Relaxed structures from a DFT study of an O vacancy near the interface of Al2O3 on 4H-SiC(0001)

They can include metastable forms and reference structures, such as a clean host or a free molecule. Learned potentials proposed many of the starting structures, and made any amorphous part.

A periodic cell (Al100C150H8O161Si150, charge +2), relaxed in HSE06:
569
Lattice="10.6706 11.0892 0 -11.5242 11.0892 0 0.2194 0.2714 24.2736" pbc="T T T"
C -3.366 11.875 0.125
C 7.731 11.887 0.12
C -0.793 3.09 0.221
C -3.817 3.753 0.203
C -4.624 6.657 0.232
C 0.419 8.206 0.207
C -5.536 9.621 0.183
C 5.575 9.622 0.184
C -1.21 14.165 0.221
C -4.219 14.832 0.214
C -7.248 15.53 0.192
C 3.836 15.519 0.178
C -5.045 17.743 0.223
C 0.018 19.31 0.178
C 0.042 0.099 0.308
C -7.669 7.507 0.293
C 3.42 7.511 0.277
C -2.439 8.912 0.257
C -8.528 10.494 0.32
C 2.573 10.469 0.274
C -0.385 11.175 0.294
C -6.364 12.608 0.324
C 4.728 12.601 0.32
C -2.859 19.999 0.265
C 2.2 2.347 0.378
C 1.277 5.238 0.372
C -1.651 5.977 0.429
C 1.767 13.414 0.386
C 0.849 16.324 0.373
C -2.07 17.068 0.421
Si -2.51 2.522 0.79
Si -6.368 6.179 0.782
Si 4.733 6.193 0.778
Si -4.215 8.406 0.809
Si 6.881 8.397 0.803
Si 6.041 11.347 0.812
Si -5.055 11.354 0.815
Si -2.931 13.603 0.796
Si 0.443 1.852 0.892
Si -3.376 5.446 0.914
Si 1.692 7.016 0.872
Si -7.179 9.202 0.935
Si 3.909 9.203 0.908
Si -10.248 9.909 0.91
Si 0.859 9.894 0.891
Si -2.11 10.677 0.865
Si 8.983 10.681 0.864
Si 0.014 12.92 0.898
Si 5.159 14.349 0.857
Si -5.924 14.362 0.857
Si -3.802 16.537 0.907
Si 1.268 18.1 0.873
Si 2.626 4.063 1.014
Si -1.197 7.7 0.995
Si 3.047 12.148 0.993
Si -8.043 12.183 1.006
Si 2.187 15.135 1.013
Si -1.619 18.789 0.984
Si -0.401 4.742 1.066
Si -0.834 15.824 1.057
C -2.513 2.524 2.719
C -6.37 6.221 2.708
C 4.729 6.225 2.711
C -4.203 8.437 2.718
C 6.898 8.436 2.717
C -5.067 11.383 2.728
C 6.031 11.383 2.726
C -2.934 13.606 2.724
C 0.48 1.809 2.781
C -3.377 5.468 2.791
C 1.741 6.968 2.776
C -1.227 7.705 2.845
C -7.219 9.207 2.791
C 3.881 9.202 2.78
C -10.193 9.924 2.785
C 0.904 9.922 2.779
C -2.086 10.665 2.758
C 9.011 10.668 2.756
C 3.034 12.142 2.832
C -8.061 12.154 2.84
C 0.052 12.889 2.785
C -5.929 14.359 2.756
C 5.164 14.355 2.753
C -3.798 16.558 2.788
C 1.315 18.057 2.771
C -1.644 18.795 2.836
C 2.609 4.029 2.855
C -0.39 4.742 2.891
C 2.18 15.111 2.851
C -0.815 15.827 2.884
Si -1.24 1.305 3.395
Si -2.11 4.232 3.437
Si -5.088 4.991 3.395
Si 3.04 5.763 3.422
Si -2.945 7.202 3.413
Si -5.92 7.944 3.368
Si 5.177 7.947 3.364
Si -8.922 8.689 3.422
Si 2.178 8.69 3.416
Si -0.807 9.439 3.423
Si -3.79 10.162 3.384
Si 7.306 10.159 3.381
Si -6.762 10.915 3.425
Si 4.335 10.906 3.418
Si 1.318 11.642 3.425
Si -9.779 11.652 3.426
Si -1.666 12.389 3.401
Si -4.64 13.116 3.37
Si 6.455 13.113 3.368
Si -7.619 13.885 3.446
Si 3.475 13.872 3.44
Si -2.537 15.32 3.435
Si -5.513 16.086 3.393
Si 2.61 16.845 3.419
Si -3.37 18.291 3.406
Si -1.238 20.529 3.423
Si 0.903 3.514 3.469
Si 0.053 6.479 3.466
Si 0.472 14.596 3.466
Si -0.375 17.564 3.462
C -1.234 1.302 5.292
C 0.907 3.51 5.339
C -2.097 4.243 5.319
C 3.039 5.743 5.311
C 0.053 6.472 5.338
C -2.946 7.208 5.3
C -5.926 7.946 5.27
C 5.172 7.947 5.271
C -8.915 8.685 5.306
C 2.183 8.685 5.306
C -0.805 9.437 5.307
C -3.794 10.16 5.28
C 7.304 10.161 5.277
C -6.776 10.906 5.304
C 4.322 10.904 5.301
C -9.771 11.644 5.308
C 1.326 11.642 5.308
C -1.661 12.388 5.296
C -4.648 13.117 5.275
C 6.45 13.117 5.273
C -7.627 13.869 5.323
C 3.47 13.864 5.318
C 0.479 14.596 5.336
C -2.523 15.331 5.317
C -5.508 16.085 5.288
C 5.588 16.083 5.287
C 2.612 16.83 5.307
C -0.374 17.559 5.333
C -3.369 18.298 5.296
C -1.232 20.527 5.304
Si 0.474 1.784 5.938
Si 2.616 4.014 5.944
Si -0.383 4.742 5.948
Si -3.374 5.484 5.926
Si -6.351 6.228 5.926
Si 4.747 6.23 5.927
Si 1.76 6.965 5.949
Si -1.236 7.709 5.931
Si -4.224 8.44 5.92
Si 6.873 8.44 5.917
Si -7.203 9.178 5.924
Si 3.894 9.177 5.924
Si 0.905 9.916 5.934
Si -2.091 10.663 5.922
Si 9.005 10.665 5.918
Si -5.069 11.393 5.917
Si 6.028 11.392 5.914
Si -8.06 12.139 5.929
Si 3.037 12.134 5.928
Si 0.047 12.869 5.939
Si -2.95 13.609 5.929
Si 8.147 13.61 5.928
Si -5.914 14.36 5.923
Si 5.182 14.356 5.921
Si 2.188 15.099 5.939
Si -0.81 15.829 5.945
Si -3.8 16.574 5.924
Si 1.332 18.051 5.946
Si -1.663 18.797 5.928
Si 0.476 21.007 5.932
C 0.481 1.779 7.818
C 2.617 4.007 7.826
C -0.38 4.739 7.827
C -3.362 5.49 7.805
C 4.748 6.227 7.814
C 1.759 6.953 7.831
C -1.234 7.709 7.806
C -4.228 8.439 7.805
C 6.87 8.439 7.803
C -7.207 9.177 7.814
C 3.889 9.178 7.817
C 0.909 9.906 7.816
C -2.092 10.662 7.804
C 9.006 10.664 7.8
C -5.078 11.388 7.8
C 6.02 11.388 7.798
C -8.06 12.138 7.808
C 3.038 12.135 7.808
C 0.054 12.867 7.819
C -2.954 13.61 7.816
C 8.145 13.61 7.813
C -5.911 14.362 7.808
C 5.186 14.36 7.806
C 2.19 15.093 7.821
C -0.808 15.827 7.823
C -3.789 16.579 7.804
C 4.322 17.315 7.811
C 1.332 18.04 7.826
C -1.66 18.798 7.801
C 0.482 20.997 7.811
Si -0.814 3.005 8.433
Si -1.658 5.989 8.445
Si -2.521 8.934 8.437
Si 8.576 8.936 8.433
Si -8.486 10.417 8.446
Si -0.374 11.134 8.434
Si -3.384 11.881 8.44
Si 7.714 11.882 8.438
Si -6.347 12.633 8.424
Si 4.75 12.631 8.422
Si -9.332 13.369 8.447
Si 1.766 13.366 8.445
Si -1.241 14.093 8.434
Si -7.195 15.588 8.443
Si 3.902 15.587 8.437
Si -2.086 17.078 8.441
Si 3.038 18.542 8.45
Si 0.046 19.27 8.445
Si -0.802 22.225 8.429
Si 1.33 5.227 8.463
Si -4.638 6.713 8.453
Si 3.465 7.453 8.455
Si 0.474 8.181 8.452
Si -5.501 9.666 8.458
Si 5.596 9.666 8.456
Si 2.61 10.415 8.452
Si -4.211 14.87 8.457
Si 6.888 14.869 8.454
Si 0.902 16.314 8.456
Si -5.065 17.802 8.452
C -0.825 2.988 10.309
C -1.64 6.003 10.316
C -4.633 6.707 10.336
C 0.483 8.166 10.346
C -2.526 8.939 10.313
C 8.571 8.942 10.308
C -8.485 10.428 10.347
C -0.369 11.118 10.315
C -3.406 11.874 10.335
C 7.693 11.875 10.336
C -6.347 12.644 10.295
C 4.752 12.643 10.293
C -1.253 14.076 10.311
C -7.193 15.579 10.338
C 3.905 15.579 10.33
C -2.067 17.092 10.312
C -5.059 17.797 10.335
C 3.029 18.535 10.344
C 0.056 19.256 10.336
C -0.796 22.21 10.309
C 1.328 5.206 10.37
C 3.456 7.446 10.35
C -5.513 9.658 10.364
C 5.585 9.659 10.361
C 2.609 10.428 10.358
C -9.326 13.372 10.357
C 1.772 13.371 10.354
C -4.201 14.89 10.374
C 6.901 14.89 10.37
C 0.9 16.293 10.36
Si 0.473 1.764 10.893
Si 2.629 4.005 10.948
Si -0.41 4.724 10.94
Si 4.765 6.223 10.942
Si -7.222 9.167 10.947
Si -2.098 10.656 10.9
Si 9.001 10.658 10.896
Si -8.034 12.157 10.95
Si 0.047 12.852 10.895
Si -2.967 13.595 10.894
Si 8.135 13.595 10.895
Si -5.9 14.357 10.924
Si 5.202 14.358 10.911
Si 2.202 15.093 10.937
Si -0.838 15.814 10.937
Si 4.337 17.312 10.937
Si 1.325 18.01 10.949
Si -1.668 18.815 10.944
Si 0.483 20.977 10.935
Si -3.312 5.547 11.031
Si 1.753 6.923 10.965
Si -1.24 7.725 10.954
Si -4.224 8.424 10.993
Si 6.873 8.425 10.989
Si 3.878 9.167 10.951
Si 0.907 9.884 10.952
Si -5.12 11.387 10.974
Si 5.978 11.387 10.975
Si 3.064 12.158 10.954
Si -3.739 16.638 11.03
H 0.488 1.717 12.37
H 4.736 6.197 12.433
H 0.071 12.804 12.37
H 4.302 17.285 12.428
O -0.525 4.638 12.523
O -2.016 10.73 12.534
O 9.091 10.732 12.533
O -0.952 15.735 12.52
O 2.792 4.013 12.631
O 1.839 6.875 12.629
O -1.35 7.897 12.608
O -4.188 8.291 12.592
O 6.908 8.293 12.587
O -7.354 9.257 12.603
O 3.756 9.258 12.604
O 0.887 9.684 12.6
O -5.342 11.442 12.608
O 5.755 11.443 12.609
O -7.89 12.242 12.63
O 3.214 12.251 12.635
O -3.076 13.533 12.561
O 8.034 13.533 12.564
O -5.908 14.268 12.6
O 5.205 14.281 12.584
O 2.364 15.103 12.621
O 1.41 17.96 12.611
O -1.78 18.99 12.597
O 0.473 20.789 12.579
O -3.108 5.718 12.659
O -3.533 16.811 12.658
Al -2.985 7.421 13.537
Al -6.851 10.84 13.462
Al 4.247 10.826 13.462
Al 3.626 13.999 13.532
Al -3.413 18.513 13.53
Al -7.496 13.977 13.558
Al 1.599 19.568 13.621
Al -1.367 20.523 13.65
Al -1.722 4.059 13.661
Al 2.018 8.474 13.663
Al -0.934 9.426 13.673
Al -1.956 12.113 13.746
Al 9.15 12.119 13.75
Al -4.616 13.432 13.74
Al 6.489 13.433 13.739
Al -2.153 15.144 13.652
Al 2.566 5.398 13.933
Al 2.131 16.489 13.914
O -1.185 13.676 14.144
O -0.758 2.592 14.174
O -0.633 11.096 14.422
O 10.485 11.098 14.414
O -3.346 3.753 14.592
O -2.398 8.9 14.608
O -8.367 10.136 14.595
O 2.721 10.115 14.6
O -3.562 12.105 14.599
O 7.542 12.101 14.598
O -6.393 13.012 14.648
O 4.727 13.047 14.631
O -3.779 14.844 14.583
O -2.833 19.998 14.593
O 3.93 4.357 14.745
O 2.88 7.058 14.728
O 3.518 15.471 14.717
O 2.457 18.147 14.7
O 0.051 19.827 14.706
O 0.482 8.768 14.773
Al -9.993 11.031 14.839
Al 1.079 10.999 14.867
O -9.476 12.735 14.887
O 1.587 12.711 14.915
O 1.279 4.521 14.964
O -1.313 5.194 15.05
O 0.856 15.606 14.971
Al 0.732 2.771 15.07
O -5.954 10.47 15.141
O 5.136 10.478 15.145
Al 0.288 13.856 15.063
O -1.739 16.27 15.051
O -3.449 6.808 15.236
O -3.869 17.899 15.235
Al -3.103 5.128 15.704
Al -3.532 16.213 15.694
Al -4.405 11.165 15.769
Al 6.691 11.165 15.769
Al 0.156 5.464 15.972
Al -7.272 9.578 16.033
Al -0.277 16.538 15.983
Al 3.81 9.601 16.062
Al -2.938 8.366 16.2
Al 4.31 12.429 16.218
Al -3.378 19.463 16.186
Al -6.782 12.396 16.251
Al -7.097 15.422 16.431
Al 4.026 15.444 16.397
Al 2.414 18.213 16.447
Al 2.846 7.136 16.483
Al -0.051 19.687 16.487
O 0.977 6.868 16.622
Al 0.381 8.595 16.594
O -10.466 10.622 16.596
O 0.572 10.642 16.627
O 0.535 17.959 16.608
O -0.058 2.343 16.678
O -0.562 13.489 16.659
O -6.567 7.99 16.8
O 4.53 7.993 16.824
O -8.805 8.826 16.785
O -5.318 15.427 16.776
O 5.801 15.45 16.78
O 2.309 8.858 16.856
O -3.733 9.989 16.89
O 7.372 10.002 16.902
O -5.122 12.434 16.905
O 5.968 12.44 16.882
O 3.461 11.104 17.034
O -7.578 11.025 17.1
O 3.622 13.833 17.12
O -1.803 19.56 17.091
O -1.394 8.405 17.158
O -7.489 13.784 17.162
O -2.198 5.045 17.315
O 3.25 5.5 17.275
O -2.626 16.142 17.309
O 2.839 16.604 17.254
Al -0.197 12.012 17.543
Al 0.3 0.868 17.561
O 0.347 4.685 17.639
Al 6.44 13.993 17.65
Al -1.038 3.531 17.742
O -3.795 7.42 17.712
Al -4.68 14.009 17.686
O -0.065 15.802 17.684
O -4.218 18.551 17.719
Al -1.484 14.653 17.773
Al -9.138 10.298 17.865
Al 1.911 10.422 17.858
O 8.122 13.671 18.042
O -3 13.712 18.1
Al -5.451 7.777 18.152
Al 5.628 7.761 18.197
Al -2.394 6.494 18.317
Al -2.894 17.542 18.344
Al 1.877 5.147 18.416
O 1.401 12.177 18.38
Al 1.5 16.227 18.407
O -1.454 11.233 18.534
O 9.695 11.186 18.535
O -9.627 12.006 18.455
O 0.583 9.055 18.627
Al -8.269 13.131 18.602
Al 2.852 13.165 18.556
O 0.121 20.198 18.619
Al -3.955 10.311 18.671
Al 7.118 10.292 18.689
Al -1.666 20.172 18.847
O -5.509 9.434 18.914
O 5.557 9.454 18.906
Al -1.187 9.066 18.98
O 2.34 3.493 19.198
O 1.971 14.632 19.205
O -0.485 2.601 19.258
O -8.239 9.502 19.278
O -0.915 13.724 19.277
O 5.76 14.513 19.33
O -1.257 7.247 19.424
O 2.688 9.993 19.358
Al 8.729 12.516 19.372
Al -2.383 12.55 19.406
O -5.382 14.517 19.36
O -1.701 18.333 19.379
O -5.771 6.429 19.472
O 5.363 6.441 19.507
O 6.952 11.886 19.539
O 4.174 12.256 19.479
O -2.885 9.318 19.613
O 8.258 9.357 19.643
O -4.177 11.893 19.551
O -6.978 12.17 19.564
O -2.938 5.527 19.74
O 1.694 6.415 19.689
Al -6.795 10.374 19.652
Al 4.305 10.44 19.68
O 1.438 17.58 19.712
Al -4.572 5.087 19.788
Al 1.788 8.408 19.836
O -3.4 16.593 19.754
Al 1.175 19.39 19.757
Al -5.059 16.181 19.939
Al 0.968 2.867 20.149
Al 0.588 13.925 20.109
Al 5.479 13.12 20.439
Al -5.607 13.114 20.451
O 3.395 8.125 20.595
Al -1.666 6.311 20.911
Al -2.113 17.37 20.898
O -0.879 9.703 20.978
O 1.07 12.459 21.05
Al 4.436 6.886 21.054
O -10.032 12.483 21.07
O -1.167 20.763 21.088
O 0.631 4.21 21.207
O -1.946 12.213 21.21
O 9.161 12.215 21.196
O 0.276 15.288 21.186
Al 4.334 17.573 21.18
Al 1.498 5.825 21.441
Al -2.584 9.226 21.409
Al 8.565 9.199 21.439
O -6.726 10.076 21.414
O 4.515 10.317 21.443
O 1.377 9.044 21.525
Al -0.389 11.363 21.51
Al 10.701 11.397 21.538
Al 1.075 16.907 21.472
O 1.179 19.843 21.477
O 3.418 5.479 21.609
O 3.968 13.631 21.609
O -7.117 13.664 21.606
O 2.985 16.544 21.637
O -4.793 5.249 21.677
O -0.1 6.84 21.747
O -2.818 7.432 21.686
O -0.506 17.921 21.68
O -3.23 18.494 21.695
O -5.4 7.817 21.835
O 5.738 7.868 21.845
O -4.342 13.415 21.796
O 6.752 13.445 21.778
O -5.074 16.23 21.776
O -1.92 4.732 22.021
Al 3.031 9.315 22.044
O -3.91 10.337 21.953
O 7.274 10.348 21.971
O -2.278 15.776 22.001
Al 2.531 12.505 22.137
Al -8.567 12.627 22.131
Al -8.161 9.466 22.32
Al -3.305 12.011 22.392
Al 7.802 12.028 22.385
Al -3.486 3.962 22.515
Al -0.017 8.534 22.531
Al -5.402 9.529 22.504
Al 5.754 9.581 22.495
Al -3.872 15.039 22.524
Al -0.433 19.598 22.499
Al -4.147 6.827 22.603
Al -7.568 15.189 22.638
Al -4.627 17.875 22.567
Al 3.475 15.086 22.663
Al -0.691 15.297 22.734
Al -0.301 4.276 22.757
O 2.75 10.946 23.043
O 3.546 8.051 23.137
O -1.765 9.166 23.129
O -8.382 11.068 23.069
O -2.173 20.219 23.148
O 2.599 2.877 23.201
O 1.21 5.287 23.234
O -7.511 8.103 23.151
O -11.118 11.446 23.172
O -0.034 11.449 23.155
O 2.153 13.882 23.197
O 0.793 16.368 23.23
H -6.171 12.882 23.504
H 4.923 12.859 23.5
H -1.375 6.304 23.615
H -1.808 17.377 23.605
